Relaxed structures from a DFT study of Ni on Si's site at the 90° Shockley partial in Si (Fd-3m)

They can include metastable forms and reference structures, such as a clean host or a free molecule. Learned potentials proposed many of the starting structures, and made any amorphous part.

The defect in the dipole's cell (NiSi575), relaxed in r2SCAN:
576
Lattice="18.8602 -18.9094 0.0129 21.0645 18.9094 -0.0214 0 0 15.3992" pbc="T T T"
Si 19.64 -16.15 0.017
Si 21.828 -15.348 0.02
Si 15.071 -13 0.012
Si 21.738 -12.991 0.017
Si 17.292 -12.204 0.016
Si 23.923 -12.162 0.019
Si 10.549 -9.871 0.013
Si 17.263 -9.838 0.014
Si 23.899 -9.821 0.018
Si 19.489 -9.053 0.015
Si 26.106 -9.04 0.002
Si 19.518 -6.692 0.018
Si 26.127 -6.704 0.022
Si 8.259 -5.884 0.008
Si 15.071 -5.895 0.007
Si 21.745 -5.904 0.019
Si 15.172 -3.528 0.006
Si 21.861 -3.548 0.01
Si 3.675 -2.758 0.016
Si 17.448 -2.756 0.004
Si 24.101 -2.763 0.006
Si 17.741 -0.407 0.013
Si 1.08 0.396 0.026
Si 20.261 2.746 0.004
Si 34.014 2.698 0.006
Si 7.34 2.795 0.003
Si 13.743 2.901 0.018
Si 29.333 3.408 0.028
Si 22.512 3.538 0
Si 36.223 3.545 -0.001
Si 15.954 3.606 0.008
Si 29.362 5.812 0.011
Si 16.015 5.941 0.011
Si 22.618 5.897 0
Si 31.607 6.635 -0.006
Si 18.226 6.71 0.003
Si 24.864 6.67 -0.004
Si 24.894 9.039 -0.003
Si 11.638 9.081 -0.005
Si 18.247 9.056 0.005
Si 13.85 9.821 0.032
Si 20.455 9.848 -0.004
Si 27.129 9.824 0.009
Si 20.42 12.204 -0.007
Si 27.103 12.201 -0.002
Si 16.019 12.939 -0.009
Si 22.628 12.994 -0.01
Si 22.53 15.353 -0.014
Si 28.346 -5.956 0.077
Si 3.346 -0.398 0.078
Si 7.629 0.431 0.072
Si 13.832 12.151 0.07
Si 28.399 -3.616 0.155
Si 30.604 -2.872 0.163
Si 13.349 0.617 0.264
Si 31.132 -0.625 0.647
Si 11.135 0.62 1.257
Si 33.335 -0.611 1.653
Si 11.722 -3.423 1.807
Si 10.578 2.872 1.763
Si 16.323 -16.149 1.936
Si 18.523 -15.346 1.942
Si 18.422 -12.99 1.939
Si 25.024 -12.96 1.929
Si 13.897 -12.257 1.936
Si 20.629 -12.199 1.94
Si 13.894 -9.864 1.929
Si 20.597 -9.843 1.938
Si 27.187 -9.823 1.921
Si 16.133 -9.062 1.941
Si 29.408 -9.11 1.947
Si 9.432 -9.045 1.94
Si 22.805 -9.044 1.943
Si 16.167 -6.685 1.944
Si 22.832 -6.694 1.943
Si 9.436 -6.638 1.929
Si 18.414 -5.907 1.943
Si 25.047 -5.914 1.943
Si 11.688 -5.823 1.87
Si 25.135 -3.563 1.943
Si 4.829 -3.536 1.947
Si 18.522 -3.543 1.941
Si 33.752 -2.899 1.925
Si 20.774 -2.753 1.93
Si 14.061 -2.697 1.911
Si 21.047 -0.402 1.911
Si 27.61 -0.43 1.864
Si 23.319 0.384 1.857
Si 37.704 0.399 1.905
Si 23.623 2.733 1.911
Si 4.075 2.76 1.935
Si 16.967 2.756 1.938
Si 32.733 3.381 1.923
Si 19.194 3.545 1.932
Si 25.92 3.47 1.892
Si 6.226 3.607 1.909
Si 12.711 3.737 1.923
Si 32.722 5.797 1.916
Si 19.296 5.901 1.929
Si 25.991 5.853 1.905
Si 12.733 6.046 1.934
Si 28.252 6.619 1.949
Si 14.951 6.737 1.939
Si 21.522 6.695 1.924
Si 8.342 6.766 1.871
Si 28.268 9.022 1.931
Si 21.554 9.055 1.924
Si 17.153 9.847 1.93
Si 23.78 9.843 1.919
Si 17.118 12.19 1.928
Si 23.753 12.209 1.919
Si 19.308 12.987 1.92
Si 25.977 13.006 1.923
Si 19.195 15.337 1.9
Si 21.384 16.14 1.906
Si 21.076 18.5 1.92
Si 29.408 -6.797 1.975
Si 31.597 -6.02 2.031
Si 27.341 -2.778 2.013
Si 7.054 -2.706 1.956
Si 14.529 -0.366 2.013
Si 4.477 0.413 2
Si 16.749 0.401 1.962
Si 30.385 2.639 2.019
Si 14.955 9.063 1.951
Si 31.586 -3.696 2.092
Si 6.791 -0.338 2.107
Si 29.809 0.333 2.305
Si 11.234 -0.337 3.465
Si 34.251 0.334 3.667
Si 26.508 0.379 3.75
Si 9.468 3.685 3.7
Si 12.778 -9.031 3.846
Si 12.794 -6.631 3.826
Si 10.66 -2.646 3.755
Si 24.294 -0.405 3.819
Si 36.564 -0.419 3.778
Si 1.099 0.402 3.842
Si 33.987 2.701 3.821
Si 13.682 2.795 3.835
Si 22.526 3.537 3.839
Si 36.21 3.53 3.832
Si 22.63 5.901 3.842
Si 9.45 6.009 3.773
Si 31.609 6.632 3.849
Si 24.877 6.678 3.829
Si 24.911 9.055 3.837
Si 27.151 9.855 3.849
Si 20.411 12.193 3.847
Si 27.146 12.249 3.843
Si 22.619 12.982 3.844
Si 22.506 15.339 3.836
Si 18.111 16.145 3.833
Si 19.646 -16.148 3.867
Si 21.832 -15.343 3.871
Si 15.065 -13.013 3.856
Si 21.734 -12.992 3.865
Si 17.288 -12.214 3.862
Si 23.926 -12.194 3.863
Si 10.549 -9.873 3.86
Si 23.89 -9.852 3.864
Si 17.263 -9.849 3.861
Si 19.488 -9.06 3.863
Si 26.089 -9.071 3.851
Si 19.522 -6.7 3.862
Si 26.093 -6.745 3.865
Si 28.307 -6.046 3.882
Si 15.057 -5.868 3.867
Si 21.745 -5.905 3.865
Si 8.322 -5.805 3.862
Si 28.338 -3.741 3.868
Si 34.825 -3.614 3.874
Si 15.133 -3.49 3.873
Si 21.845 -3.55 3.857
Si 8.309 -3.388 3.854
Si 3.646 -2.769 3.862
Si 24.066 -2.758 3.856
Si 17.43 -2.742 3.872
Si 3.331 -0.407 3.869
Si 17.726 -0.392 3.923
Si 13.43 0.435 3.905
Si 19.997 0.395 3.87
Si 20.274 2.747 3.853
Si 26.985 2.702 3.862
Si 7.295 2.894 3.86
Si 15.903 3.554 3.86
Si 29.357 5.818 3.907
Si 15.992 5.905 3.864
Si 18.208 6.688 3.854
Si 11.644 6.77 3.863
Si 18.235 9.039 3.853
Si 11.643 9.086 3.877
Si 13.859 9.811 3.884
Si 20.444 9.836 3.85
Si 13.846 12.133 3.917
Si 16.022 12.953 3.864
Si 30.469 -2.874 4.016
Si 29.324 3.419 3.966
Si 7.703 0.603 4.125
Si 29.91 -0.622 4.511
Si 9.907 0.611 5.128
Si 27.693 -0.604 5.489
Si 10.445 2.856 5.634
Si 11.712 -3.432 5.74
Si 27.289 -2.881 5.722
Si 33.415 -0.432 5.702
Si 37.694 0.393 5.699
Si 8.356 6.752 5.723
Si 21.1 18.508 5.74
Si 16.3 -16.157 5.783
Si 18.508 -15.357 5.791
Si 18.414 -12.998 5.79
Si 25.023 -12.942 5.802
Si 13.942 -12.207 5.781
Si 20.623 -12.207 5.792
Si 20.589 -9.851 5.791
Si 13.918 -9.83 5.77
Si 27.195 -9.825 5.772
Si 22.797 -9.058 5.787
Si 29.401 -9.062 5.809
Si 9.43 -9.048 5.787
Si 16.153 -9.046 5.784
Si 16.185 -6.678 5.782
Si 22.819 -6.712 5.79
Si 29.399 -6.744 5.829
Si 9.434 -6.646 5.784
Si 31.604 -6.005 5.846
Si 18.431 -5.904 5.788
Si 25.029 -5.941 5.788
Si 11.682 -5.831 5.764
Si 4.813 -3.553 5.778
Si 25.089 -3.607 5.782
Si 18.543 -3.545 5.787
Si 20.796 -2.75 5.791
Si 33.712 -2.794 5.774
Si 7.024 -2.709 5.77
Si 14.021 -2.692 5.821
Si 21.067 -0.4 5.789
Si 4.316 0.407 5.821
Si 16.592 0.408 5.848
Si 23.305 0.403 5.768
Si 16.956 2.75 5.787
Si 4.079 2.773 5.784
Si 23.601 2.753 5.775
Si 19.192 3.537 5.776
Si 25.871 3.538 5.764
Si 32.86 3.506 5.779
Si 6.236 3.632 5.804
Si 12.655 3.597 5.766
Si 12.697 5.946 5.784
Si 19.296 5.897 5.777
Si 25.971 5.899 5.768
Si 32.786 5.879 5.77
Si 14.915 6.695 5.79
Si 21.525 6.685 5.771
Si 28.23 6.661 5.803
Si 14.936 9.032 5.807
Si 21.555 9.046 5.772
Si 28.259 9.047 5.783
Si 17.143 9.816 5.781
Si 23.782 9.827 5.768
Si 17.119 12.159 5.778
Si 23.75 12.194 5.766
Si 19.304 12.986 5.772
Si 25.971 12.991 5.767
Si 19.205 15.343 5.768
Si 21.395 16.144 5.767
Si 31.593 -3.683 5.88
Si 6.526 -0.373 5.885
Si 14.267 -0.329 5.949
Si 30.636 2.677 5.875
Si 31.229 0.369 6.156
Si 9.814 -0.371 7.312
Si 26.774 0.358 7.493
Si 28.395 -3.571 7.633
Si 10.408 -2.68 7.598
Si 24.463 -0.406 7.631
Si 34.515 0.369 7.593
Si 27.026 2.708 7.644
Si 9.465 3.685 7.593
Si 19.642 -16.148 7.717
Si 21.83 -15.345 7.72
Si 15.074 -12.996 7.712
Si 21.741 -12.987 7.717
Si 17.296 -12.2 7.717
Si 23.925 -12.155 7.717
Si 10.551 -9.865 7.713
Si 17.267 -9.834 7.715
Si 23.904 -9.813 7.715
Si 12.787 -9.052 7.697
Si 19.494 -9.048 7.717
Si 26.109 -9.027 7.696
Si 12.816 -6.666 7.675
Si 19.53 -6.687 7.719
Si 26.136 -6.688 7.712
Si 8.259 -5.884 7.709
Si 15.073 -5.894 7.708
Si 21.761 -5.895 7.719
Si 28.344 -5.91 7.741
Si 34.782 -3.632 7.694
Si 8.184 -3.51 7.698
Si 15.173 -3.527 7.708
Si 21.883 -3.538 7.721
Si 3.676 -2.758 7.719
Si 17.45 -2.756 7.711
Si 24.13 -2.75 7.724
Si 17.742 -0.406 7.715
Si 36.723 -0.411 7.658
Si 1.08 0.397 7.727
Si 19.982 0.396 7.695
Si 20.262 2.746 7.706
Si 34.017 2.704 7.707
Si 7.341 2.797 7.705
Si 13.744 2.9 7.723
Si 29.338 3.428 7.735
Si 22.513 3.539 7.704
Si 36.226 3.548 7.7
Si 15.955 3.606 7.71
Si 29.365 5.826 7.715
Si 16.016 5.941 7.714
Si 22.619 5.898 7.702
Si 9.441 6.01 7.652
Si 31.611 6.643 7.694
Si 18.227 6.71 7.704
Si 24.865 6.67 7.704
Si 11.636 6.775 7.706
Si 24.894 9.039 7.701
Si 11.626 9.109 7.73
Si 18.248 9.056 7.707
Si 13.847 9.826 7.73
Si 20.456 9.847 7.698
Si 27.129 9.825 7.71
Si 20.421 12.203 7.696
Si 27.103 12.202 7.699
Si 16.015 12.943 7.693
Si 22.63 12.992 7.693
Si 22.532 15.352 7.691
Si 18.085 16.132 7.693
Si 30.607 -2.858 7.828
Si 3.347 -0.397 7.78
Si 7.629 0.432 7.773
Si 13.824 12.154 7.76
Si 13.35 0.617 7.966
Si 31.136 -0.612 8.337
Si 11.135 0.621 8.957
Si 33.331 -0.604 9.35
Si 11.721 -3.424 9.507
Si 27.616 -0.409 9.517
Si 10.578 2.873 9.464
Si 16.326 -16.145 9.638
Si 18.527 -15.342 9.643
Si 18.427 -12.985 9.639
Si 25.029 -12.946 9.629
Si 13.898 -12.256 9.635
Si 20.635 -12.191 9.64
Si 13.895 -9.862 9.629
Si 20.608 -9.835 9.639
Si 27.19 -9.795 9.622
Si 16.135 -9.061 9.64
Si 9.431 -9.045 9.64
Si 22.817 -9.029 9.642
Si 16.17 -6.684 9.643
Si 22.857 -6.679 9.643
Si 9.435 -6.639 9.629
Si 18.419 -5.906 9.642
Si 25.076 -5.887 9.641
Si 11.688 -5.824 9.57
Si 4.831 -3.535 9.647
Si 18.533 -3.543 9.645
Si 25.24 -3.545 9.647
Si 33.698 -2.897 9.637
Si 20.79 -2.755 9.639
Si 27.499 -2.769 9.57
Si 14.059 -2.699 9.611
Si 21.054 -0.403 9.612
Si 23.327 0.381 9.56
Si 37.707 0.403 9.609
Si 23.625 2.731 9.616
Si 4.079 2.766 9.635
Si 16.968 2.756 9.639
Si 32.735 3.382 9.623
Si 19.195 3.545 9.633
Si 25.922 3.47 9.611
Si 6.229 3.618 9.609
Si 12.71 3.739 9.626
Si 32.722 5.798 9.615
Si 19.298 5.9 9.63
Si 25.992 5.852 9.618
Si 12.731 6.048 9.64
Si 14.949 6.742 9.639
Si 21.523 6.694 9.626
Si 8.345 6.786 9.573
Si 28.267 9.024 9.634
Si 21.556 9.055 9.625
Si 17.151 9.848 9.631
Si 23.782 9.842 9.623
Si 17.113 12.191 9.629
Si 23.755 12.208 9.621
Si 19.306 12.988 9.622
Si 25.979 13.007 9.624
Si 19.201 15.338 9.613
Si 21.388 16.143 9.614
Si 21.08 18.504 9.624
Si 29.381 -9.007 9.669
Si 29.352 -6.654 9.724
Si 31.585 -6.017 9.716
Si 7.056 -2.705 9.656
Si 14.53 -0.37 9.712
Si 4.479 0.417 9.7
Si 16.749 0.401 9.663
Si 30.389 2.634 9.721
Si 28.251 6.622 9.654
Si 14.951 9.07 9.652
Si 31.509 -3.704 9.79
Si 6.792 -0.337 9.807
Si 29.801 0.329 9.995
Si 11.234 -0.339 11.164
Si 26.529 0.313 11.449
Si 34.246 0.333 11.366
Si 9.468 3.691 11.399
Si 12.776 -9.034 11.546
Si 12.794 -6.633 11.525
Si 10.659 -2.647 11.454
Si 24.304 -0.421 11.518
Si 36.559 -0.417 11.477
Si 1.104 0.409 11.543
Si 33.987 2.699 11.521
Si 13.684 2.789 11.531
Si 22.527 3.534 11.541
Si 36.21 3.53 11.532
Si 22.631 5.899 11.545
Si 9.45 6.017 11.471
Si 31.607 6.627 11.55
Si 24.879 6.674 11.538
Si 24.912 9.053 11.542
Si 20.445 9.837 11.55
Si 20.411 12.193 11.546
Si 27.146 12.249 11.544
Si 22.619 12.984 11.543
Si 22.513 15.341 11.538
Si 18.087 16.144 11.532
Si 19.654 -16.138 11.567
Si 21.84 -15.33 11.57
Si 15.065 -13.013 11.556
Si 21.747 -12.975 11.565
Si 17.289 -12.213 11.561
Si 23.942 -12.165 11.563
Si 10.548 -9.876 11.561
Si 17.265 -9.848 11.56
Si 23.917 -9.811 11.564
Si 19.491 -9.059 11.562
Si 26.126 -9.009 11.554
Si 19.528 -6.699 11.56
Si 26.147 -6.655 11.577
Si 15.056 -5.87 11.566
Si 21.755 -5.904 11.562
Si 8.322 -5.805 11.562
Si 21.886 -3.551 11.556
Si 34.791 -3.615 11.572
Si 15.132 -3.492 11.571
Ni 28.099 -3.522 11.553
Si 8.31 -3.389 11.554
Si 3.651 -2.766 11.562
Si 24.129 -2.775 11.554
Si 17.429 -2.743 11.568
Si 3.334 -0.404 11.569
Si 17.727 -0.394 11.622
Si 13.431 0.43 11.603
Si 20 0.394 11.57
Si 20.275 2.745 11.554
Si 26.995 2.656 11.57
Si 7.296 2.898 11.559
Si 15.902 3.555 11.559
Si 29.356 5.81 11.607
Si 15.993 5.907 11.562
Si 18.208 6.688 11.553
Si 11.637 6.793 11.557
Si 18.236 9.039 11.551
Si 11.629 9.119 11.568
Si 13.853 9.823 11.583
Si 27.151 9.855 11.551
Si 13.829 12.145 11.615
Si 16.01 12.953 11.562
Si 28.324 -5.732 11.667
Si 30.25 -3 11.684
Si 29.322 3.407 11.666
Si 7.704 0.607 11.824
Si 29.878 -0.697 12.177
Si 9.908 0.612 12.825
Si 27.687 -0.764 13.163
Si 10.445 2.856 13.33
Si 11.711 -3.434 13.439
Si 33.4 -0.442 13.396
Si 37.692 0.393 13.397
Si 8.357 6.759 13.42
Si 21.099 18.511 13.437
Si 16.299 -16.157 13.481
Si 18.507 -15.357 13.49
Si 18.413 -12.999 13.489
Si 25.025 -12.936 13.5
Si 13.935 -12.216 13.481
Si 20.622 -12.209 13.491
Si 20.587 -9.856 13.49
Si 13.913 -9.837 13.469
Si 27.196 -9.815 13.471
Si 9.429 -9.052 13.486
Si 16.149 -9.051 13.482
Si 22.794 -9.065 13.488
Si 29.391 -9.032 13.498
Si 16.182 -6.682 13.48
Si 22.806 -6.725 13.494
Si 29.381 -6.698 13.521
Si 9.434 -6.649 13.484
Si 25.013 -5.963 13.498
Si 18.429 -5.906 13.484
Si 11.681 -5.832 13.463
Si 4.816 -3.552 13.477
Si 25.119 -3.643 13.494
Si 18.543 -3.548 13.479
Si 20.799 -2.755 13.476
Si 33.638 -2.806 13.452
Si 7.026 -2.708 13.47
Si 14.02 -2.694 13.519
Si 21.069 -0.405 13.487
Si 4.318 0.41 13.52
Si 16.591 0.407 13.545
Si 23.309 0.392 13.464
Si 16.955 2.75 13.485
Si 23.603 2.742 13.475
Si 4.081 2.776 13.483
Si 19.191 3.538 13.475
Si 25.88 3.505 13.466
Si 32.849 3.485 13.478
Si 6.237 3.636 13.502
Si 12.657 3.594 13.456
Si 12.699 5.941 13.465
Si 19.296 5.897 13.476
Si 25.976 5.877 13.471
Si 32.777 5.865 13.47
Si 14.915 6.698 13.486
Si 21.524 6.685 13.47
Si 28.23 6.654 13.502
Si 14.935 9.037 13.502
Si 21.555 9.046 13.471
Si 28.259 9.042 13.482
Si 17.143 9.817 13.477
Si 23.781 9.83 13.467
Si 17.116 12.158 13.472
Si 23.75 12.196 13.464
Si 19.301 12.987 13.468
Si 25.971 12.992 13.467
Si 19.202 15.344 13.457
Si 21.393 16.147 13.461
Si 31.601 -6.012 13.564
Si 31.489 -3.695 13.554
Si 27.384 -3.088 13.573
Si 6.527 -0.372 13.583
Si 14.267 -0.331 13.648
Si 30.623 2.641 13.565
Si 31.203 0.314 13.836
Si 9.814 -0.37 15.011
Si 26.779 0.267 15.191
Si 10.408 -2.68 15.297
Si 24.452 -0.425 15.333
Si 34.505 0.362 15.286
Si 27.032 2.65 15.339
Si 9.465 3.681 15.29
Si 9.441 6.005 15.346
Si 12.785 -9.055 15.396
Si 12.815 -6.668 15.374
Si 34.768 -3.637 15.359
Si 8.184 -3.51 15.398
Si 36.716 -0.414 15.352
Si 19.98 0.396 15.391
Si 11.642 6.755 15.384
Si 18.074 16.13 15.371
